Relaxed surfaces of Sr2Zr3N5 (P21/m)

Miller indices refer to the conventional cell with roughly a = 13.9 Å, b = 3.3 Å, c = 6.1 Å, beta = 97.0°. A slab's termination, or an adsorbate's site, needn't be the most stable one. Unless it was free, the lattice is the bulk crystal's, which may come from another functional.

A (20-1) slab (30 N, 12 Sr and 18 Zr atoms), relaxed in r2SCAN:
60
Lattice="3.337 0 0 0 17.3887 0 0 0 27.886" pbc="T T F"
Sr 2.503 4.515 7.615
Sr 2.503 14.808 7.69
N 0.834 6.704 7.841
N 0.834 16.917 7.814
Zr 2.503 0.976 8.014
N 0.834 2.575 7.996
N 0.834 12.749 8.136
Zr 2.503 8.042 8.158
N 0.834 9.705 8.216
Zr 2.503 11.31 8.262
N 2.503 1.137 10.087
Zr 0.834 2.743 10.193
N 2.503 4.191 10.344
Sr 0.834 6.122 10.313
N 2.503 8.091 10.319
N 2.503 11.295 10.323
Sr 0.834 16.485 10.292
Zr 0.834 13.073 10.424
N 2.503 14.486 10.403
Zr 0.834 9.576 10.493
N 0.834 2.896 12.497
N 0.834 13.197 12.621
Sr 2.503 0.847 12.663
Zr 2.503 4.332 12.663
Zr 2.503 7.75 12.815
Sr 2.503 11.201 12.843
Zr 2.503 14.697 12.798
N 0.834 6.037 12.859
N 0.834 9.236 12.87
N 0.834 16.238 12.885
Sr 0.834 2.464 15.043
N 2.503 4.429 15.016
N 2.503 7.628 15.027
N 2.503 14.816 15.001
Zr 0.834 5.915 15.071
Zr 0.834 16.357 15.088
Zr 0.834 9.333 15.223
Sr 0.834 12.818 15.223
N 2.503 0.468 15.265
N 2.503 10.769 15.389
Zr 2.503 4.088 17.393
Zr 2.503 0.592 17.462
N 0.834 9.474 17.542
N 0.834 16.568 17.483
N 0.834 2.37 17.563
N 0.834 5.573 17.567
Sr 2.503 7.543 17.573
Sr 2.503 14.569 17.594
Zr 2.503 10.922 17.693
N 0.834 12.528 17.799
Zr 0.834 2.355 19.624
N 2.503 0.916 19.75
N 2.503 3.96 19.67
Zr 0.834 5.623 19.728
N 2.503 11.09 19.89
Zr 0.834 12.689 19.872
N 2.503 6.961 20.045
N 2.503 14.137 20.072
Sr 0.834 16.245 20.196
Sr 0.834 9.15 20.271

A (20-1) slab (30 N, 12 Sr and 18 Zr atoms), relaxed in r2SCAN:
60
Lattice="3.337 0 0 0 17.3887 0 0 0 27.8514" pbc="T T F"
Sr 0.834 2.802 7.601
Sr 0.834 9.879 7.67
N 2.503 4.953 7.76
N 2.503 0.686 7.974
Zr 0.834 6.379 7.99
N 2.503 7.97 8.028
N 2.503 14.907 8.046
N 2.503 11.838 8.134
Zr 0.834 16.636 8.136
Zr 0.834 13.265 8.281
N 0.834 6.595 10.062
Sr 2.503 4.509 10.238
Zr 2.503 8.137 10.176
N 0.834 16.868 10.156
Zr 2.503 1.084 10.263
N 0.834 2.536 10.262
N 0.834 9.765 10.365
Zr 2.503 11.403 10.397
N 0.834 12.976 10.397
Sr 2.503 14.919 10.55
N 2.503 1.161 12.494
Sr 0.834 6.225 12.627
N 2.503 8.184 12.63
Zr 0.834 2.697 12.671
Zr 0.834 9.618 12.705
N 2.503 11.334 12.655
N 2.503 4.227 12.785
Sr 0.834 16.574 12.761
Zr 0.834 13.012 12.895
N 2.503 14.5 13.004
N 0.834 2.888 14.847
Zr 2.503 4.377 14.957
Sr 2.503 0.815 15.091
Zr 2.503 7.77 15.147
N 0.834 13.162 15.066
N 0.834 6.055 15.197
N 0.834 9.204 15.221
Sr 2.503 11.163 15.224
Zr 2.503 14.692 15.181
N 0.834 16.228 15.358
Sr 0.834 2.47 17.301
N 2.503 4.413 17.454
Zr 0.834 5.986 17.454
N 2.503 7.624 17.487
Sr 0.834 12.88 17.613
N 2.503 14.852 17.59
Zr 0.834 16.305 17.588
N 2.503 0.521 17.695
Zr 0.834 9.252 17.675
N 2.503 10.794 17.789
Zr 2.503 4.124 19.57
Zr 2.503 0.753 19.716
N 0.834 5.551 19.718
N 0.834 2.482 19.806
N 0.834 9.418 19.824
Zr 2.503 11.009 19.861
N 0.834 16.703 19.877
N 0.834 12.436 20.091
Sr 2.503 7.51 20.182
Sr 2.503 14.587 20.25

A (20-1) slab with N4Sr2Zr2 beyond the crystal's formula (54 N, 22 Sr and 32 Zr atoms), relaxed in r2SCAN:
108
Lattice="3.337 0 0 0 34.7774 0 0 0 27.886" pbc="T T F"
Sr 2.503 31.748 7.51
Sr 2.503 21.866 7.56
Sr 2.503 14.771 7.666
N 0.834 16.897 7.798
N 0.834 24.004 7.807
Zr 2.503 18.326 7.987
N 0.834 19.926 7.974
N 0.834 30.003 8.114
Zr 2.503 11.249 8.246
N 0.834 12.829 8.19
Zr 2.503 25.343 8.16
N 0.834 26.984 8.219
N 0.834 9.916 8.341
Zr 2.503 28.532 8.291
Sr 0.834 34.09 10.034
Sr 0.834 6.156 10.056
N 2.503 18.491 10.068
Zr 0.834 20.093 10.153
N 2.503 1.318 10.3
Zr 0.834 9.479 10.313
N 2.503 11.273 10.328
Sr 0.834 16.477 10.282
N 2.503 21.528 10.327
Sr 0.834 23.447 10.273
N 2.503 25.393 10.349
N 2.503 28.616 10.336
N 2.503 31.878 10.321
Zr 0.834 13.091 10.379
N 2.503 14.473 10.415
Zr 0.834 30.468 10.394
Zr 0.834 2.732 10.489
N 2.503 4.311 10.497
Zr 0.834 26.883 10.511
N 2.503 8.116 10.619
N 0.834 20.264 12.499
N 0.834 2.93 12.551
N 0.834 13.187 12.623
Zr 2.503 21.693 12.625
N 0.834 30.605 12.558
Zr 2.503 4.466 12.668
Sr 2.503 18.22 12.651
Zr 2.503 25.101 12.738
Zr 2.503 32.14 12.712
Sr 2.503 0.808 12.75
N 0.834 6.092 12.811
Zr 2.503 7.762 12.816
Sr 2.503 11.185 12.821
Zr 2.503 14.682 12.802
N 0.834 23.401 12.812
Sr 2.503 28.571 12.829
N 0.834 16.231 12.882
N 0.834 26.583 12.857
N 0.834 33.627 12.851
N 0.834 9.229 12.967
N 2.503 21.825 14.919
N 2.503 4.471 15.029
N 2.503 14.822 15.004
N 2.503 32.204 15.035
Sr 0.834 2.482 15.057
Zr 0.834 5.952 15.148
N 2.503 7.653 15.074
Zr 0.834 16.372 15.084
Sr 0.834 19.869 15.065
Zr 0.834 23.291 15.07
N 2.503 24.962 15.075
Sr 0.834 30.245 15.136
Sr 0.834 12.834 15.235
Zr 0.834 26.588 15.218
Zr 0.834 33.691 15.174
N 2.503 0.448 15.328
Zr 0.834 9.361 15.261
N 2.503 17.867 15.263
N 2.503 28.123 15.335
N 2.503 10.789 15.387
N 0.834 22.938 17.267
Zr 2.503 4.171 17.375
N 0.834 26.742 17.389
Zr 2.503 28.321 17.397
Zr 2.503 0.585 17.492
N 0.834 5.66 17.537
N 0.834 16.58 17.471
Zr 2.503 17.962 17.507
N 0.834 2.438 17.55
Sr 2.503 7.607 17.613
N 0.834 9.525 17.559
Sr 2.503 14.577 17.604
N 0.834 19.78 17.558
Zr 2.503 21.575 17.573
N 0.834 29.736 17.586
N 0.834 33.953 17.565
Zr 2.503 10.96 17.733
N 0.834 12.562 17.818
Sr 2.503 24.898 17.83
Sr 2.503 31.741 17.852
N 2.503 21.137 19.545
Zr 0.834 2.522 19.595
Zr 0.834 19.805 19.64
N 2.503 4.07 19.667
Zr 0.834 5.71 19.726
N 2.503 18.224 19.696
N 2.503 1.051 19.772
N 2.503 11.127 19.912
Zr 0.834 12.728 19.899
N 2.503 7.049 20.079
N 2.503 14.157 20.088
Sr 0.834 16.283 20.22
Sr 0.834 9.187 20.326
Sr 0.834 34.083 20.376

A (20-1) slab with N3Sr2Zr beyond the crystal's formula (28 N, 12 Sr and 16 Zr atoms), relaxed in r2SCAN:
56
Lattice="3.337 0 0 0 17.3887 0 0 0 27.8368" pbc="T T F"
Sr 2.503 0.371 7.168
Sr 2.503 10.995 7.681
N 0.834 13.104 7.816
N 0.834 16.113 7.87
Zr 2.503 14.505 7.99
N 0.834 9.077 8.201
Zr 2.503 7.517 8.258
N 0.834 6.189 8.379
Sr 0.834 2.549 9.94
N 2.503 14.813 10.046
Zr 0.834 16.434 10.088
N 2.503 0.542 10.199
Zr 0.834 5.812 10.341
Sr 0.834 12.736 10.301
N 2.503 7.546 10.359
Zr 0.834 9.35 10.408
N 2.503 10.739 10.423
N 2.503 4.431 10.66
N 0.834 16.608 12.367
Zr 2.503 0.676 12.476
N 0.834 9.437 12.636
Sr 2.503 14.532 12.592
N 0.834 2.365 12.689
Zr 2.503 4.036 12.769
Zr 2.503 10.951 12.797
Sr 2.503 7.435 12.881
N 0.834 12.511 12.856
N 0.834 5.469 13.037
N 2.503 0.748 14.8
N 2.503 11.095 14.981
Zr 0.834 12.655 15.04
Sr 0.834 16.17 14.956
Zr 0.834 2.181 15.068
N 2.503 3.852 15.148
Sr 0.834 9.073 15.244
N 2.503 14.168 15.201
Zr 0.834 5.541 15.36
N 2.503 6.998 15.469
N 0.834 1.785 17.177
N 0.834 12.867 17.414
Zr 2.503 14.255 17.429
Zr 2.503 0.405 17.496
Sr 2.503 10.87 17.536
N 0.834 16.059 17.477
N 0.834 5.675 17.638
Zr 2.503 7.172 17.749
N 0.834 8.793 17.791
Sr 2.503 3.668 17.896
N 2.503 0.028 19.458
N 2.503 14.529 19.636
Zr 0.834 16.089 19.578
Zr 0.834 9.101 19.847
N 2.503 7.492 19.967
N 2.503 10.502 20.021
Sr 0.834 12.611 20.156
Sr 0.834 5.846 20.668

A (20-1) slab with N4Sr2Zr2 beyond the crystal's formula (24 N, 10 Sr and 14 Zr atoms), relaxed in r2SCAN:
48
Lattice="3.337 0 0 0 17.3887 0 0 0 27.5032" pbc="T T F"
Sr 2.503 10.577 7.302
N 0.834 8.91 7.971
Zr 2.503 7.324 8.107
N 0.834 6.018 8.218
Sr 0.834 2.408 9.773
Sr 0.834 12.94 9.837
N 2.503 10.743 10.126
N 2.503 14.97 10.073
Zr 0.834 5.697 10.216
N 2.503 7.443 10.178
Zr 0.834 9.36 10.187
Zr 0.834 16.359 10.25
N 2.503 0.573 10.257
N 2.503 4.301 10.463
N 0.834 16.583 12.319
Zr 2.503 0.72 12.399
N 0.834 9.47 12.375
Zr 2.503 11.009 12.532
Sr 2.503 14.446 12.535
N 0.834 2.344 12.576
Zr 2.503 3.999 12.569
N 0.834 12.505 12.647
Sr 2.503 7.457 12.656
N 0.834 5.464 12.751
N 2.503 0.753 14.753
Sr 0.834 16.149 14.848
Zr 0.834 2.218 14.934
N 2.503 3.873 14.927
N 2.503 11.101 14.856
Sr 0.834 9.16 14.969
Zr 0.834 12.597 14.971
Zr 0.834 5.497 15.105
N 2.503 14.136 15.128
N 2.503 7.023 15.184
N 0.834 1.916 17.041
N 0.834 5.644 17.246
Zr 2.503 0.52 17.287
Zr 2.503 7.246 17.254
Zr 2.503 14.246 17.317
N 0.834 16.162 17.325
N 0.834 8.636 17.43
N 0.834 12.863 17.378
Sr 2.503 3.809 17.73
Sr 2.503 10.665 17.666
N 2.503 0.199 19.285
Zr 0.834 16.281 19.396
N 2.503 14.695 19.533
Sr 0.834 13.028 20.202

A (20-1) slab with N6Sr2Zr2 beyond the crystal's formula (56 N, 22 Sr and 32 Zr atoms), relaxed in r2SCAN:
110
Lattice="6.674 0 0 0 17.3887 0 0 0 27.8368" pbc="T T F"
Sr 5.84 0.29 7.237
Sr 2.503 11.064 7.636
Sr 5.84 11.003 7.664
N 0.853 13.073 7.814
N 4.153 13.073 7.813
Zr 2.502 14.633 7.944
N 0.765 16.038 7.946
N 4.24 16.039 7.946
Zr 5.84 14.476 8.009
Zr 2.501 7.524 8.25
Zr 5.844 7.512 8.25
N 0.832 9.069 8.208
N 4.173 9.07 8.204
N 0.837 6.177 8.357
N 4.17 6.175 8.351
Sr 0.855 2.497 9.945
Sr 4.152 2.499 9.953
N 2.503 14.852 10.024
Zr 0.842 16.427 10.045
Zr 4.164 16.426 10.042
N 5.841 0.555 10.149
N 5.839 14.79 10.087
N 2.502 0.554 10.338
Zr 0.833 5.777 10.327
Zr 4.172 5.786 10.308
N 2.508 7.533 10.345
N 5.837 7.525 10.345
Sr 0.853 12.746 10.28
Sr 4.153 12.746 10.279
Zr 0.836 9.355 10.392
Zr 4.17 9.354 10.389
N 2.501 10.73 10.435
N 5.842 10.741 10.425
N 2.507 4.402 10.632
N 5.836 4.392 10.633
N 0.819 16.604 12.409
N 4.187 16.604 12.411
Zr 2.505 0.655 12.467
Zr 5.837 0.659 12.506
N 0.832 9.435 12.637
N 4.173 9.44 12.627
Sr 2.503 14.536 12.583
Sr 5.839 14.546 12.589
N 0.83 2.363 12.705
N 4.177 2.355 12.696
Zr 2.497 4.034 12.759
Zr 5.845 4.026 12.757
Zr 2.504 10.948 12.796
Zr 5.839 10.95 12.792
Sr 2.502 7.434 12.857
Sr 5.84 7.433 12.856
N 0.836 12.507 12.857
N 4.169 12.507 12.858
N 0.836 5.458 12.956
N 4.17 5.46 13.031
N 5.841 0.757 14.805
N 2.501 0.759 14.881
N 2.501 11.099 14.98
N 5.841 11.099 14.978
Zr 0.833 12.657 15.04
Zr 4.172 12.656 15.044
Sr 0.835 16.172 14.979
Sr 4.171 16.173 14.981
Zr 0.84 2.183 15.077
Zr 4.166 2.191 15.08
N 2.507 3.854 15.131
N 5.834 3.862 15.141
Sr 4.171 9.06 15.247
N 2.505 14.17 15.2
N 5.838 14.165 15.21
Zr 4.174 5.558 15.331
Sr 0.834 9.069 15.254
Zr 0.832 5.562 15.37
N 2.518 7.002 15.428
N 5.824 7.001 15.426
N 0.83 1.815 17.205
N 4.175 1.825 17.204
N 0.836 12.876 17.402
N 4.169 12.864 17.412
Zr 2.501 14.251 17.444
Zr 5.841 14.252 17.447
Zr 2.504 0.439 17.51
Zr 5.839 0.431 17.529
N 0.835 5.662 17.498
N 0.829 16.073 17.492
N 4.174 16.081 17.492
Sr 2.484 10.86 17.557
Sr 5.858 10.86 17.557
N 4.17 5.662 17.688
N 4.172 8.816 17.749
Zr 2.495 7.178 17.792
Zr 5.847 7.18 17.795
N 0.834 8.754 17.813
Sr 2.482 3.72 17.892
Sr 5.859 3.718 17.884
N 2.5 0.04 19.479
N 5.841 0.042 19.486
N 2.505 14.537 19.629
N 5.838 14.535 19.633
Zr 0.836 16.081 19.587
Zr 4.167 16.094 19.587
Zr 4.171 9.13 19.828
N 2.572 7.567 19.89
N 5.771 7.567 19.89
Zr 0.835 8.972 19.893
N 2.484 10.533 20.023
N 5.858 10.533 20.023
Sr 0.834 12.542 20.201
Sr 4.171 12.602 20.173
Sr 4.171 5.927 20.6
